Relaxed structures: Fm-3m Ag(100) on R-3 Ba2BiSbO6(11-20)

6 cells of Ag(100) on 1 of Ba2BiSbO6(11-20), with [011] along [1-10-1]; the film is strained by +4.2% and −1.4% in the plane and −1.8% along its normal. The learned potential PET-MAD placed the film on the substrate, for up to three pairs of terminations. DFT then relaxed up to 6 Å on each side of the interface, with the rest of the substrate held and the rest of the film rigid, and the same atoms of each slab alone.

The slab of R-3 Ba2BiSbO6(11-20) alone (12 Ba, 6 Bi, 36 O and 6 Sb atoms), relaxed in r2SCAN+rVV10:
60
Lattice="6.0145 0 0 -0.1034 8.5416 0 0 0 30.72" pbc="T T F"
O 0.68 4.296 6.727
O 4.237 8.514 6.766
Bi 2.514 4.289 7.602
Ba 5.656 2.16 7.699
Ba 5.61 6.386 7.776
O 2.742 2.007 7.908
Sb 2.897 0.021 7.995
O 2.642 6.573 8.059
O 1.027 0.048 8.575
O 4.695 4.133 9.305
O 1.593 4.222 9.583
O 3.909 0.083 9.663
O -0.076 6.296 10.586
Bi 5.972 0.004 10.829
Ba 2.975 2.303 10.816
Sb 5.953 4.305 10.784
Ba 2.892 6.33 10.838
O 0.01 2.326 11.046
O 4.415 4.459 12.062
O 1.205 4.488 12.35
O 1.647 8.325 12.307
O 4.451 8.354 12.595
O 3.004 1.977 13.557
Sb 3.007 0 13.845
Ba 5.979 2.129 13.845
Bi 2.956 4.271 13.845
Ba -0.068 6.413 13.845
O 2.907 6.564 14.133
O 1.46 0.188 15.095
O 4.706 4.054 15.34
O 4.264 0.217 15.383
O 1.496 4.083 15.628
O -0.055 6.248 16.59
Bi 0 0 16.878
Ba 2.991 2.142 16.878
Sb -0.052 4.271 16.878
Ba 2.92 6.4 16.878
O 5.966 2.294 17.166
O 4.415 4.459 18.128
O 1.205 4.488 18.416
O 1.647 8.325 18.373
O 4.451 8.354 18.661
O 2.951 1.946 19.686
Ba -0.016 1.972 19.901
Bi 3.002 4.272 19.879
Ba -0.038 6.482 19.882
Sb 2.917 8.506 19.935
O 2.927 6.51 20.119
O 1.371 0.045 21.143
O 5.037 4.188 21.059
O 4.286 0.123 21.409
O 1.926 4.232 22.14
O 0.189 6.242 22.647
Sb 0.058 4.252 22.715
O 0.203 2.266 22.79
Ba 3.266 6.427 22.938
Ba 3.321 2.118 23.005
Bi 0.34 8.526 23.11
O 4.65 4.295 23.961
O 2.178 8.52 23.971

The strained slab of Fm-3m Ag(100) alone (36 Ag atoms), relaxed in r2SCAN+rVV10:
36
Lattice="6.0145 0 0 -0.1034 8.5416 0 0 0 23.04" pbc="T T F"
Ag 0.961 2.562 6.546
Ag 3.968 2.562 6.546
Ag 0.927 5.41 6.546
Ag 3.934 5.41 6.546
Ag 0.892 8.257 6.546
Ag 3.899 8.257 6.546
Ag 2.484 1.137 8.511
Ag 5.491 1.137 8.511
Ag 2.45 3.984 8.511
Ag 5.457 3.984 8.511
Ag 2.415 6.832 8.511
Ag 5.422 6.832 8.511
Ag 0.964 2.561 10.52
Ag 3.971 2.561 10.52
Ag 0.929 5.408 10.52
Ag 3.936 5.408 10.52
Ag 0.895 8.255 10.52
Ag 3.902 8.255 10.52
Ag 2.485 1.138 12.52
Ag 5.492 1.138 12.52
Ag 2.451 3.985 12.52
Ag 5.458 3.985 12.52
Ag 2.416 6.832 12.52
Ag 5.423 6.832 12.52
Ag 0.963 2.558 14.53
Ag 3.97 2.558 14.53
Ag 0.928 5.405 14.53
Ag 3.935 5.405 14.53
Ag 0.894 8.253 14.53
Ag 3.901 8.253 14.53
Ag 2.481 1.137 16.494
Ag 5.488 1.137 16.494
Ag 2.447 3.984 16.494
Ag 5.454 3.984 16.494
Ag 2.412 6.831 16.494
Ag 5.42 6.831 16.494

The interface (36 Ag, 12 Ba, 6 Bi, 36 O and 6 Sb atoms), relaxed in r2SCAN+rVV10:
96
Lattice="6.0145 0 0 -0.1034 8.5416 0 0 0 43.2" pbc="T T F"
O 5.295 4.296 7.022
O 1.667 0.005 7.09
Bi 3.452 4.273 7.874
Ba 0.333 2.189 8.086
Ba 0.265 6.415 8.127
O 3.272 2.019 8.237
Sb 3.131 0.03 8.3
O 3.193 6.58 8.342
O 4.989 0.059 8.916
O 1.356 4.189 9.825
O 4.432 4.21 9.789
O 2.1 0.081 9.954
O -0.06 6.307 10.957
Ba 2.936 6.304 11.137
Bi 0.088 0.001 11.198
Ba 2.999 2.316 11.151
Sb 5.949 4.313 11.156
O 5.941 2.329 11.388
O 4.415 4.459 12.433
O 1.205 4.488 12.72
O 1.647 8.325 12.678
O 4.451 8.354 12.966
O 3.004 1.977 13.928
Sb 3.007 0 14.216
Ba 5.979 2.129 14.216
Bi 2.956 4.271 14.216
Ba -0.068 6.413 14.216
O 2.907 6.564 14.503
O 1.46 0.188 15.466
O 4.706 4.054 15.711
O 4.264 0.217 15.753
O 1.496 4.083 15.999
O -0.055 6.248 16.961
Bi 0 0 17.248
Ba 2.991 2.142 17.248
Sb -0.052 4.271 17.248
Ba 2.92 6.4 17.248
O 5.966 2.294 17.536
O 4.415 4.459 18.498
O 1.647 8.325 18.744
O 1.205 4.488 18.786
O 4.451 8.354 19.032
O 3.07 1.944 20.096
Ba 5.957 2.083 20.337
Bi 2.907 4.267 20.263
Ba 5.931 6.415 20.34
Sb 2.925 8.503 20.273
O 2.912 6.522 20.482
O 1.606 0.126 21.625
O 4.516 0.078 21.71
O 1.143 4.055 21.805
O 4.358 4.239 22.099
O 0.025 6.297 23.045
Ba 2.913 2.109 23.119
Ba 2.843 6.334 23.164
Sb 5.955 4.273 23.413
O 5.719 2.247 23.495
Bi 5.698 8.519 23.472
O 1.714 4.175 24.464
O 3.776 8.417 24.458
Ag 5.013 2.489 26.114
Ag 4.949 5.279 26.08
Ag 1.925 8.297 26.209
Ag 1.932 2.602 26.258
Ag 1.923 5.458 26.303
Ag 4.954 8.152 26.384
Ag 0.51 1.131 28.198
Ag 3.506 1.155 28.193
Ag 0.413 3.959 28.23
Ag 3.509 3.955 28.182
Ag 0.435 6.795 28.219
Ag 3.423 6.776 28.226
Ag 1.985 2.539 30.211
Ag 4.991 2.529 30.227
Ag 1.946 5.375 30.209
Ag 4.952 5.388 30.228
Ag 1.925 8.238 30.225
Ag 4.918 8.232 30.192
Ag 0.498 1.113 32.217
Ag 3.505 1.113 32.217
Ag 0.463 3.96 32.217
Ag 3.47 3.96 32.217
Ag 0.429 6.807 32.217
Ag 3.436 6.807 32.217
Ag 1.982 2.533 34.227
Ag 4.989 2.533 34.227
Ag 1.948 5.38 34.227
Ag 4.955 5.38 34.227
Ag 1.913 8.227 34.227
Ag 4.921 8.227 34.227
Ag 0.494 1.112 36.191
Ag 3.501 1.112 36.191
Ag 0.459 3.959 36.191
Ag 3.467 3.959 36.191
Ag 0.425 6.806 36.191
Ag 3.432 6.806 36.191
